Relaxed crystal structures

ScGa3O6 (R3), relaxed in r2SCAN+U:
{"group": "R3", "cell": {"a": 5.071, "c": 13.658}, "sites": [["Ga", "3a", 0, 0, 0], ["Ga", "3a", 0, 0, 0.21], ["Ga", "3a", 0, 0, 0.5036], ["Sc", "3a", 0, 0, 0.7158], ["O", "9b", 0.0033, 0.6915, 0.6046], ["O", "9b", 0.0207, 0.3058, 0.1079]]}
